Relaxed structures: amorphous SiO2/HfO2 with an oxide layer of 50% Bi and 50% Ti

Each slab has the added oxide between SiO2 below and HfO2 above. Learned potentials melted, quenched and relaxed it. DFT then relaxed only its middle, for up to 12 steps.

A slab (Bi4Hf24O110Si24Ti4), relaxed in r2SCAN:
166
Lattice="10.5 0 0 0 10.5 0 0 0 29" pbc="T T F"
O 3.506 0.895 5.071
O 6.03 0.002 5.198
O 0.724 1.404 5.221
O 8.492 1.073 5.299
O 3.828 8.836 5.51
Si 4.524 10.298 5.734
Si 2.151 1.126 5.954
Si 7.138 0.727 6.144
Si 9.848 1.529 6.078
O 7.426 4.479 6.127
O 1.508 7.546 6.071
O 4.62 3.964 6.183
O 1.972 4.996 6.28
O 9.909 5.659 6.361
O 9.697 3.078 6.485
Si 2.565 8.672 6.554
O 6.497 2.115 6.714
Si 0.924 6.165 6.745
O 1.912 10.171 6.676
O 2.488 2.455 6.85
Si 6.124 3.7 6.786
Si 8.919 4.444 6.833
Si 3.104 3.962 6.85
O 7.571 10.186 7.327
O 4.598 0.019 7.372
O 9.974 0.565 7.391
O 3.237 8.404 8.029
Si 8.942 10.105 8.21
O 6.092 4.233 8.329
O 3.309 4.565 8.316
O 0.801 6.593 8.315
O 9.435 8.549 8.444
O 8.658 4.427 8.452
O 6.878 6.622 8.678
Si 4.135 9.627 8.657
Si 7.287 5.078 9.04
Si 0.105 7.73 9.236
O 5.46 8.877 9.205
Si 5.759 7.368 9.626
O 8.625 0.25 9.674
O 4.416 6.465 9.712
O 1.071 8.937 9.659
Si 3.69 5.012 9.837
O 3.275 10.326 9.833
O 6.037 1.041 10.41
O 10.057 6.934 10.541
O 7.483 5.025 10.646
Si 7.519 0.816 10.678
Si 2.18 9.457 10.703
O 4.784 4.166 10.77
O 2.326 4.977 10.761
O 6.508 7.471 11.068
O 2.804 8.277 11.545
O 1.475 0.007 11.761
O 2.651 2.587 11.799
Si 7.163 6.173 11.76
O 8.235 1.202 12.034
Si 9.906 7.267 12.117
Si 2.331 4.103 12.172
O 9.968 8.873 12.249
Si 5.039 4.332 12.384
Bi 4.012 1.196 12.589
O 8.473 6.638 12.578
O 6.073 5.525 12.747
Si 0.521 9.902 12.944
O 3.603 4.773 13.001
O 5.521 2.966 13.136
O 0.502 6.675 13.136
O 1.085 4.234 13.213
O 4.878 8.862 13.441
Si 8.505 0.739 13.59
Bi 3.152 7.652 13.621
O 10.139 0.549 13.674
O 7.755 9.837 13.828
O 1.417 9.198 14.074
Si 0.707 5.467 14.269
O 3.058 1.463 14.364
O 8.114 1.928 14.574
Ti 6.114 9.422 14.614
O 5.466 0.553 14.945
Ti 6.583 2.964 14.875
O 7.106 4.549 15.148
O 9.892 5.173 15.111
O 1.964 5.838 15.199
Bi 1.084 2.22 15.531
Bi 8.239 6.54 15.523
O 2.872 8.148 15.843
O 6.202 8.302 16.015
O 9.769 8.262 16.091
Hf 1.126 9.107 16.246
Hf 4.026 1.155 16.279
O 2.006 0.451 16.394
O 5.631 2.632 16.377
O 2.812 2.969 16.356
Ti 2.551 6.608 16.961
O 8.014 6.779 17.631
O 0.343 2.743 17.663
O 1.218 7.612 17.732
O 4.538 9.99 17.685
O 4.187 6.974 17.805
O 1.691 5.163 17.894
O 0.168 9.96 17.879
O 7.779 1.748 18.117
O 7.786 4.167 18.117
Hf 5.798 8.386 18.052
O 4.154 1.885 18.221
Hf 9.392 8.332 18.219
O 7.654 9.382 18.157
O 4.338 4.337 18.282
Hf 2.527 3.267 18.385
Hf 6.013 3.003 18.468
Ti 9.269 2.89 18.625
O 2.172 1.632 19.547
Hf 7.868 5.623 19.488
O 6.146 6.861 19.474
Hf 4.149 0.333 19.596
Hf 7.691 0.343 19.599
Hf 4.38 5.81 19.634
O 9.664 6.794 19.555
Hf 0.757 0.263 19.652
Hf 1.075 5.952 19.704
O 9.535 1.507 19.83
O 5.974 1.528 19.868
O 9.513 4.218 19.977
O 2.693 6.888 20.01
O 5.812 9.499 19.954
O 2.41 4.309 20.136
O 6.103 4.346 20.08
O 9.459 9.458 20.062
O 2.484 9.663 20.052
O 0.753 0.174 21.72
O 4.248 0.172 21.724
O 7.751 0.173 21.725
O 0.754 5.423 21.716
O 4.239 5.423 21.716
O 7.744 5.422 21.712
O 0.753 2.896 21.918
O 4.251 2.896 21.916
O 7.755 2.897 21.913
O 0.747 8.148 21.911
O 4.247 8.147 21.917
O 7.748 8.147 21.908
Hf 2.501 4.014 22.204
Hf 6.001 4.013 22.198
Hf 9.504 4.011 22.2
Hf 2.497 9.264 22.204
Hf 5.998 9.264 22.208
Hf 9.499 9.264 22.204
Hf 0.753 1.425 23.308
Hf 4.252 1.427 23.307
Hf 7.754 1.43 23.307
Hf 0.747 6.678 23.301
Hf 4.244 6.675 23.301
Hf 7.746 6.677 23.297
O 2.5 0.133 23.679
O 6.001 0.134 23.68
O 9.506 0.134 23.677
O 2.504 2.576 23.734
O 6.005 2.576 23.727
O 9.502 2.577 23.734
O 2.498 5.384 23.678
O 5.994 5.383 23.667
O 9.498 5.386 23.668
O 2.493 7.827 23.731
O 5.999 7.824 23.729
O 9.494 7.826 23.728

A slab (Bi4Hf24O110Si24Ti4), relaxed in r2SCAN:
166
Lattice="10.5 0 0 0 10.5 0 0 0 29" pbc="T T F"
O 4.682 3.587 5.123
O 3.889 1.062 5.207
O 7.399 4.626 5.235
O 5.248 6.187 5.201
O 4.439 8.883 5.297
O 0.279 1.008 5.64
O 2.062 2.992 5.56
Si 5.783 4.693 5.618
Si 3.622 2.554 5.846
O 9.86 3.636 5.811
O 8.658 9.953 5.896
O 9.553 6.292 5.969
Si 5.192 7.603 5.995
Si 4.602 10.347 6.005
Si 0.587 2.57 6.132
Si 8.778 4.847 6.136
O 6.201 0.14 6.172
O 6.732 8.081 6.272
O 0.325 8.695 6.407
Si 10.162 10.208 6.437
Si 7.301 9.563 6.675
Si 10.303 7.266 7.061
O 5.727 4.439 7.211
O 4.367 7.405 7.366
O 3.867 2.398 7.466
O 4.069 10.345 7.55
O 0.714 2.523 7.747
O 8.222 4.952 7.682
O 1.017 6.368 7.677
O 10.142 0.188 7.991
O 9.318 7.638 8.305
O 7.586 9.566 8.277
Si 6.739 4.906 8.368
Si 4.22 1.172 8.492
Si 10.347 1.604 8.758
Si 4.479 6.776 8.839
O 8.841 2.162 8.892
O 5.943 6.11 9.044
O 3.213 5.8 9.065
Si 1.659 6.297 9.146
O 5.579 1.163 9.322
Si 8.508 8.639 9.267
O 6.799 3.734 9.491
O 3.088 1.369 9.683
O 4.564 8.004 9.872
O 0.758 5.268 10.009
O 1.702 7.715 9.96
Si 7.939 2.755 10.08
O 0.578 1.574 10.194
O 7.679 7.601 10.204
O 9.414 9.469 10.334
Si 2.049 1.897 10.827
Si 5.839 0.988 10.933
O 7.356 1.557 11.014
O 8.901 3.681 10.965
O 2.1 3.493 11.291
O 5.62 9.92 11.302
Si 4.871 8.486 11.376
Si 1.259 4.867 11.507
Si 1.958 7.761 11.584
Si 7.533 7.275 11.77
Si 9.74 9.331 11.936
O 4.949 1.846 11.965
O 2.088 6.179 12.044
O 3.371 8.449 12.03
O 5.957 7.506 12.148
O 2.254 1.133 12.239
O 0.664 8.541 12.186
O 8.02 5.797 12.289
Si 8.931 4.42 12.385
O 8.534 8.339 12.527
O 0.023 4.76 12.558
O 9.69 0.233 12.679
Ti 3.776 1.364 13.312
O 8.513 3.401 13.566
O 4.217 10.326 13.987
Bi 9.76 1.736 14.151
O 3.647 2.53 14.719
Bi 8.268 7.247 15.092
O 8.337 0.69 15.216
O 7.006 5.535 15.532
O 1.656 4.415 15.738
O 6.61 8.604 15.732
Bi 3.954 4.237 15.848
Bi 4.502 9.407 15.991
O 2.986 7.818 16.371
O 9.141 8.636 16.488
Ti 7.792 10.072 16.49
O 6.04 3.312 16.556
O 9.301 3.369 16.591
O 9.445 6.012 16.642
Ti 7.568 4.337 16.699
Ti 0.297 4.637 16.78
O 6.181 0.404 17.045
O 3.804 3.314 17.857
O 8.504 0.282 18.101
O 0.991 5.928 18.126
Hf 5.682 2.026 18.173
O 0.748 3.387 18.228
O 7.296 5.462 18.244
Hf 2.632 7.451 18.245
O 0.811 8.509 18.212
O 0.782 0.845 18.339
O 3.96 0.81 18.338
O 4.272 6.024 18.309
Hf 9.645 7.455 18.288
O 4.548 8.58 18.278
O 7.615 2.801 18.499
O 7.684 8.212 18.455
Hf 9.526 2.065 18.59
Hf 2.374 2.052 18.757
Hf 5.993 7.243 18.828
O 5.655 3.447 19.841
Hf 4.075 4.717 19.835
Hf 7.808 9.843 19.847
Hf 0.793 9.881 19.796
Hf 4.346 9.936 19.848
Hf 7.521 4.354 19.914
Hf 0.701 4.82 19.873
O 2.598 8.841 19.864
O 6.082 0.77 20.025
O 9.466 3.579 20
O 9.569 8.814 19.996
O 2.438 3.523 20.132
O 9.576 6.144 20.065
O 9.461 0.882 20.314
O 2.447 6.089 20.279
O 6.019 8.707 20.271
O 2.46 0.824 20.359
O 5.966 5.951 20.367
O 0.73 4.939 21.949
O 4.229 4.938 21.948
O 0.739 10.189 21.945
O 4.241 10.188 21.95
O 7.735 10.191 21.946
O 7.724 4.94 21.951
O 0.732 2.218 22.139
O 4.233 2.217 22.146
O 7.732 2.221 22.143
O 0.733 7.467 22.143
O 4.235 7.468 22.145
O 7.734 7.468 22.144
Hf 2.482 1.104 22.429
Hf 5.983 1.104 22.432
Hf 9.482 1.105 22.425
Hf 2.483 6.354 22.43
Hf 5.982 6.353 22.433
Hf 9.482 6.354 22.432
Hf 0.73 3.69 23.532
Hf 4.229 3.692 23.534
Hf 7.729 3.69 23.536
Hf 0.736 8.942 23.531
Hf 4.238 8.941 23.535
Hf 7.736 8.941 23.533
O 2.478 4.989 23.907
O 5.973 4.986 23.91
O 9.475 4.986 23.906
O 2.487 10.24 23.906
O 5.989 10.237 23.908
O 9.485 10.237 23.898
O 2.477 2.546 23.955
O 5.981 2.543 23.96
O 9.482 2.543 23.956
O 2.485 7.798 23.955
O 5.987 7.794 23.96
O 9.487 7.795 23.959

A slab (Bi4Hf24O110Si24Ti4), relaxed in r2SCAN:
166
Lattice="10.5 0 0 0 10.5 0 0 0 29" pbc="T T F"
O 6.951 3.549 5.112
O 6.337 0.711 5.182
O 8.089 6.135 5.438
O 4.456 2.57 5.483
O 9.718 8.455 5.495
Si 6.037 2.273 5.624
O 1.895 8.942 5.646
O 7.079 8.586 5.664
O 0.237 0.528 5.789
Si 8.378 7.651 6.03
O 2.039 2.406 6.119
Si 7.242 4.876 6.085
Si 0.393 9.435 6.088
Si 6.135 9.835 6.104
O 3.613 6.975 6.174
O 4.548 9.423 6.154
O 5.799 5.492 6.478
Si 3.227 8.515 6.501
O 9.952 2.892 6.61
Si 0.662 1.818 6.695
Si 3.451 2.865 6.738
O 3.433 4.455 7.021
Si 4.321 5.8 7.044
O 6.229 2.314 7.221
O 8.01 4.345 7.429
O 8.595 7.397 7.617
O 6.647 10.227 7.601
O 0.296 9.447 7.701
Si 8.977 3.139 7.893
O 2.76 8.645 8.075
Si 6.831 1.205 8.222
O 3.767 2.085 8.156
O 0.946 1.65 8.306
O 8.358 1.677 8.324
O 4.397 6.359 8.541
Si 1.286 8.733 8.763
O 0.512 7.299 8.939
Si 9.318 7.472 9.094
O 9.869 3.519 9.196
O 5.951 1.362 9.566
Si 4.41 1.914 9.635
Si 0.613 2.558 9.618
O 8.853 8.82 9.8
O 8.787 6.203 9.979
O 1.812 3.527 10.122
Si 4.844 6.299 10.081
O 1.385 9.564 10.155
O 4.386 3.315 10.42
O 5.013 7.875 10.403
O 6.256 5.57 10.479
O 3.626 0.864 10.575
O 0.182 1.417 10.685
O 3.557 5.643 10.875
Si 3.071 4.081 11.013
Si 7.766 5.735 11.124
Bi 8.193 10.469 11.073
Si 0.692 10.485 11.307
O 8.312 4.382 11.842
Si 5.2 8.585 11.823
O 6.502 9.47 11.999
Si 3.414 0.359 12.099
O 9.971 9.814 12.079
O 3.816 9.315 12.208
O 1.825 0.433 12.411
O 7.678 6.814 12.364
O 2.763 3.84 12.566
O 5.225 7.395 12.939
O 10.345 3.07 13.027
O 7.97 0.763 13.118
O 4.181 1.216 13.213
Si 9.108 4.083 13.25
Si 6.651 6.948 13.595
O 9.748 5.462 13.846
Bi 1.633 2.836 14.055
Bi 3.15 6.357 14.167
O 8.02 3.478 14.315
O 6.206 5.585 14.313
Ti 7.514 10.206 14.387
O 7.039 8.149 14.643
Si 4.654 1.177 14.798
O 1.463 7.292 14.84
O 5.213 2.686 15.002
O 1.9 4.732 15.032
O 5.791 0.03 15.051
Ti 6.526 3.982 15.173
Ti 0.153 5.693 15.427
O 8.616 0.065 15.7
O 3.397 0.741 15.697
O 4.167 7.43 15.732
Bi 0.421 9.024 15.66
O 9.744 7.26 16.113
Ti 5.771 8.275 16.245
O 9.937 4.355 16.271
O 6.864 4.46 16.836
O 6.518 6.949 17.153
O 1.885 9.084 17.375
O 9.783 2.012 17.53
O 4.525 9.127 17.513
O 7.107 9.292 17.521
O 7.254 2.046 17.634
O 1.992 2.231 17.621
O 4.265 5.59 17.597
O 1.658 5.834 17.631
O 9.788 9.28 17.589
O 4.464 2.305 17.666
Hf 3.342 0.588 17.767
Hf 8.619 3.715 17.767
Hf 8.527 0.458 17.869
Hf 3.216 7.346 17.9
Hf 8.545 7.593 17.904
Hf 3.243 3.914 18.076
O 8.983 5.704 18.197
Hf 5.901 5.685 18.983
Hf 0.618 2.111 19.111
Hf 5.915 2.233 19.13
Hf 0.381 5.682 19.195
Hf 0.691 9.23 19.164
Hf 5.857 9.205 19.196
O 4.764 0.441 19.262
O 10.022 3.81 19.319
O 4.721 7.382 19.323
O 9.99 0.407 19.434
O 4.75 4.002 19.445
O 10.016 7.561 19.377
O 2.076 0.38 19.471
O 7.264 3.97 19.495
O 7.284 0.368 19.59
O 2.003 3.98 19.612
O 7.264 7.478 19.57
O 2.067 7.556 19.577
O 0.893 2.201 21.238
O 6.142 2.202 21.244
O 0.893 5.702 21.239
O 6.142 5.701 21.245
O 0.894 9.201 21.24
O 6.143 9.201 21.244
O 3.42 2.196 21.439
O 8.668 2.197 21.44
O 3.421 5.697 21.438
O 8.669 5.697 21.439
O 3.422 9.197 21.436
O 8.671 9.196 21.44
Hf 2.309 0.446 21.723
Hf 7.558 0.446 21.729
Hf 2.308 3.947 21.722
Hf 7.557 3.947 21.728
Hf 2.308 7.446 21.722
Hf 7.557 7.447 21.728
Hf 4.893 2.195 22.829
Hf 10.146 2.196 22.823
Hf 4.892 5.696 22.828
Hf 10.145 5.696 22.825
Hf 4.893 9.195 22.827
Hf 10.146 9.195 22.826
O 6.189 0.448 23.201
O 0.94 0.45 23.196
O 0.94 3.948 23.195
O 6.189 3.948 23.202
O 0.941 7.449 23.197
O 3.747 7.446 23.249
O 6.189 7.449 23.202
O 3.748 0.446 23.251
O 9 0.446 23.252
O 3.748 3.947 23.25
O 9 3.947 23.25
O 9 7.446 23.253

A slab (Bi4Hf24O110Si24Ti4), relaxed in r2SCAN:
166
Lattice="10.5 0 0 0 10.5 0 0 0 29" pbc="T T F"
O 7.549 8.555 5.048
O 9.002 6.321 5.23
O 10.416 8.448 5.185
O 5.518 10.246 5.393
O 6.22 2.295 5.58
Si 8.935 7.883 5.59
O 3.552 1.296 5.69
O 8.865 1.651 5.773
O 2.024 6.709 5.842
O 2.268 9.375 5.802
O 0.997 1.225 5.918
O 8.237 4.099 6.04
O 0.493 4.634 5.988
Si 5.123 1.172 6.07
Si 1.264 8.144 6.089
Si 6.49 9.203 6.127
Si 2.34 0.419 6.324
Si 7.66 2.62 6.292
Si 9.44 5.14 6.258
Si 10.136 1.412 6.743
Si 1.809 5.321 6.709
O 3.163 4.462 7.011
O 5.609 8.139 6.983
O 8.773 8.165 7.198
O 7.305 10.165 7.176
O 9.89 0.076 7.622
O 0.75 8.021 7.638
O 5.156 1.197 7.708
O 9.471 5.821 7.736
O 10.246 2.674 7.772
O 2.434 0.303 7.934
O 7.465 2.416 7.896
Si 8.641 9.618 7.9
O 1.423 5.681 8.262
O 5.323 3.706 8.408
Si 4.047 4.688 8.403
O 4.529 6.225 8.414
Si 0.167 6.698 8.434
Si 5.025 7.752 8.459
Si 6.013 2.256 8.605
O 3.753 8.69 8.875
Si 2.96 10.046 9.279
Si 10.326 2.735 9.389
O 6.214 7.944 9.517
O 8.703 9.383 9.488
O 3.295 4.542 9.811
O 1.382 2.822 9.882
O 9.577 4.075 9.947
O 10.093 7.134 9.865
O 6.179 1.705 10.11
O 3.936 0.495 10.157
O 9.638 1.496 10.174
O 1.744 9.67 10.258
Si 9.304 8.362 10.599
Si 2.183 3.908 10.795
Si 5.268 0.69 11.043
Si 6.397 8.232 11.119
Bi 6.767 5.251 11.217
O 1.042 4.92 11.431
O 7.971 7.941 11.404
O 5.926 9.751 11.412
Si 9.955 4.443 11.516
O 10.293 8.906 11.722
Si 9.781 1.454 11.817
Si 1.192 9.746 11.798
O 5.731 6.992 11.918
O 3.081 3.287 11.976
O 0.703 0.748 12.149
O 8.745 5.31 12.123
O 10.013 3.018 12.313
O 4.949 1.457 12.424
O 5.727 3.966 12.453
O 8.467 0.98 12.59
Si 4.475 2.994 12.78
O 2.173 9.166 12.915
O 4.074 3.068 14.322
Bi 8.332 2.339 14.351
Bi 1.699 7.89 14.607
O 3.015 5.911 14.699
O 0.625 4.07 14.972
O 9.849 1.069 15.062
O 6.015 6.408 15.225
O 9.017 8.858 15.236
Hf 2.611 4.004 15.292
O 8.802 5.713 15.351
O 3.56 8.429 15.548
Hf 7.729 7.358 15.596
O 6.797 1.52 15.695
Bi 5.12 0.089 15.825
Hf 4.322 6.665 16.107
Ti 9.853 10.188 16.143
Ti 10.015 4.704 16.226
O 6.41 9.007 16.174
O 0.971 9.134 16.313
O 2.402 2.297 16.398
O 8.738 3.198 16.626
O 0.535 6.065 16.922
O 3.383 4.845 17.003
O 8.498 0.125 17.485
Hf 7.402 2.161 17.64
O 7.825 7.261 17.601
O 0.52 0.542 17.821
O 3.126 0.278 17.89
O 5.84 0.445 17.913
O 0.789 3.656 17.929
O 6.17 3.906 17.935
O 5.333 6.953 17.933
Ti 1.862 1.914 17.994
O 2.673 7.367 18.089
Hf 1.855 9.255 18.218
Hf 1.847 5.498 18.323
Hf 7.143 9.129 18.267
Ti 7.001 5.607 18.379
O 8.59 4.938 18.73
O 3.367 2.377 19.169
O 8.631 2.113 19.256
Hf 9.745 0.298 19.494
Hf 4.479 0.421 19.483
Hf 4.738 3.799 19.503
Hf 9.994 3.7 19.551
Hf 4.264 7.384 19.574
O 3.492 5.44 19.672
O 8.417 9.362 19.688
O 5.784 9.047 19.795
O 3.33 9.172 19.753
O 0.686 9.325 19.801
O 0.704 5.348 19.946
O 0.675 2.019 19.957
O 5.811 2.068 19.965
O 6.106 5.566 19.961
O 4.754 0.322 21.605
O 10.005 0.32 21.597
O 4.749 3.825 21.608
O 10.001 3.828 21.598
O 4.75 7.322 21.607
O 10.001 7.321 21.597
O 2.031 0.317 21.796
O 7.279 0.319 21.798
O 2.029 3.816 21.799
O 7.276 3.821 21.802
O 2.029 7.316 21.802
O 7.278 7.319 21.803
Hf 0.919 2.066 22.081
Hf 6.166 2.069 22.091
Hf 0.915 5.567 22.084
Hf 6.164 5.571 22.093
Hf 0.918 9.066 22.082
Hf 6.167 9.07 22.091
Hf 3.501 0.316 23.189
Hf 8.755 0.318 23.183
Hf 3.499 3.815 23.192
Hf 8.754 3.82 23.185
Hf 3.501 7.316 23.192
Hf 8.755 7.318 23.186
O 2.354 2.064 23.613
O 4.797 2.069 23.563
O 7.609 2.069 23.613
O 10.049 2.072 23.551
O 2.353 5.564 23.614
O 4.794 5.571 23.566
O 7.607 5.569 23.616
O 10.047 5.572 23.558
O 2.354 9.068 23.613
O 4.796 9.068 23.562
O 7.608 9.071 23.614
O 10.049 9.068 23.554

A slab (Bi4Hf24O110Si24Ti4), relaxed in r2SCAN:
166
Lattice="10.5 0 0 0 10.5 0 0 0 29" pbc="T T F"
O 5.884 4.93 5.174
O 6.747 2.186 5.261
O 7.482 9.965 5.327
O 4.007 6.961 5.459
O 6.456 7.503 5.472
O 4.28 2.982 5.623
O 2.395 1.121 5.742
O 2.08 8.963 5.667
Si 5.82 3.424 5.83
O 1.711 3.65 5.827
O 1.597 6.34 5.796
Si 5.43 6.338 5.902
Si 7.099 0.85 6.127
Si 2.645 7.499 6.148
Si 7.484 8.54 6.138
O 9.919 5.189 6.246
O 8.898 7.745 6.185
Si 2.865 2.581 6.263
Si 1.023 4.974 6.438
Si 1.762 10.338 6.497
O 0.201 0.15 6.827
O 5.765 0.5 7.027
O 8.332 1.097 7.147
Si 9.241 6.435 7.075
O 6.34 3.605 7.371
O 5.428 6.012 7.517
O 7.07 8.876 7.686
O 7.943 5.783 7.767
O 2.886 7.628 7.753
O 3.097 2.569 7.863
O 2.472 10.2 7.941
Si 9.657 0.679 7.957
O 1.308 4.886 8.04
Si 6.574 5.019 8.154
O 10.321 6.966 8.196
Si 6.027 9.979 8.277
Si 3.154 8.936 8.675
O 10.076 2.051 8.751
O 4.735 9.194 8.805
Si 0.456 5.756 9.115
O 9.371 10.101 9.11
O 6.792 0.11 9.536
Si 3.122 2.752 9.476
O 10.02 4.558 9.712
O 6.556 4.784 9.716
Si 0.044 3.024 9.94
O 3.796 4.148 9.983
O 1.633 2.833 10.113
O 2.516 8.716 10.147
O 3.88 1.47 10.168
Si 8.174 10.054 10.213
O 1.254 6.395 10.316
O 8.131 8.549 10.743
O 3.725 6.638 11.045
Si 2.272 7.39 11.057
Si 6.833 4.577 11.306
O 8.387 0.581 11.433
O 9.964 2.63 11.396
Si 3.882 5.024 11.366
O 7.361 3.081 11.566
Bi 6.579 7.516 11.595
Si 4.041 1.092 11.762
O 7.76 5.79 11.837
Si 8.559 2.073 11.97
O 5.379 4.871 11.979
O 5.301 0.12 12.122
O 2.664 0.368 12.327
O 2.719 4.824 12.443
O 1.616 7.727 12.49
O 4.13 2.474 12.592
Bi 2.277 3.053 13.441
O 6.837 8.403 13.525
O 8.678 1.986 13.569
Ti 5.581 9.754 13.741
O 9.674 7.481 13.765
Si 0.806 7.534 13.907
Ti 2.386 10.257 14.037
O 0.668 1.014 14.135
O 3.911 9.191 14.056
Si 9.964 1.954 14.558
O 1.204 8.916 14.71
O 1.248 6.234 14.753
O 10.239 3.548 14.878
Ti 8.32 7.464 15.02
O 3.175 1.075 15.066
O 6.144 0.136 15.178
O 6.921 6.258 15.205
O 2.342 3.631 15.742
O 5.223 3.397 15.905
O 8.384 9.191 15.885
O 9.373 1.466 15.999
Hf 0.772 4.869 16.092
O 9.322 6.577 16.34
Hf 5.6 5.275 16.371
O 4.096 6.475 16.486
Hf 3.707 2.23 16.564
Bi 8.255 3.237 16.606
Bi 10.272 9.943 16.674
Hf 6.551 10.209 17.033
O 4.858 0.868 17.529
O 9.915 4.154 17.592
O 7.481 1.442 17.767
O 7.147 5.319 17.824
O 5.05 8.987 17.77
O 1.66 5.269 17.894
O 2.408 1.225 18.011
O 7.374 8.463 18.099
O 10.089 8.44 18.234
O 4.628 4.611 18.309
Hf 3.357 6.388 18.305
Hf 8.637 6.907 18.264
O 2.531 8.364 18.269
Ti 3.641 10.081 18.507
O 9.954 0.608 18.681
Hf 1.078 1.457 19.574
Hf 8.299 1.479 19.599
Hf 0.522 4.607 19.576
Hf 6.125 4.979 19.604
O 10.034 6.388 19.616
O 4.877 6.782 19.601
Hf 0.995 8.165 19.619
Hf 5.999 8.489 19.637
O 9.956 2.839 19.85
O 7.236 3.237 20.015
O 4.496 9.913 20.003
O 2.003 3.231 20.053
O 2.063 6.502 20.095
O 7.346 6.666 20.052
O 1.797 10.082 20.055
O 7.41 10.208 20.091
O 0.809 1.387 21.732
O 6.061 1.384 21.734
O 0.806 4.874 21.742
O 6.057 4.873 21.736
O 0.808 8.373 21.732
O 6.059 8.374 21.73
O 3.334 1.377 21.923
O 8.584 1.38 21.93
O 3.33 4.873 21.936
O 8.582 4.877 21.939
O 3.33 8.371 21.921
O 8.581 8.378 21.927
Hf 2.214 3.124 22.222
Hf 7.466 3.128 22.224
Hf 2.214 6.621 22.221
Hf 7.466 6.626 22.219
Hf 2.218 10.124 22.209
Hf 7.469 10.128 22.218
Hf 4.8 1.374 23.314
Hf 10.053 1.378 23.317
Hf 4.801 4.872 23.319
Hf 10.05 4.876 23.326
Hf 4.799 8.371 23.309
Hf 10.05 8.377 23.314
O 0.842 3.124 23.696
O 3.651 3.12 23.748
O 6.09 3.126 23.693
O 0.841 6.629 23.693
O 3.652 6.627 23.745
O 6.09 6.625 23.686
O 8.9 6.632 23.747
O 0.842 10.128 23.677
O 3.651 10.122 23.735
O 6.09 10.125 23.681
O 8.903 10.127 23.745
O 8.902 3.126 23.753
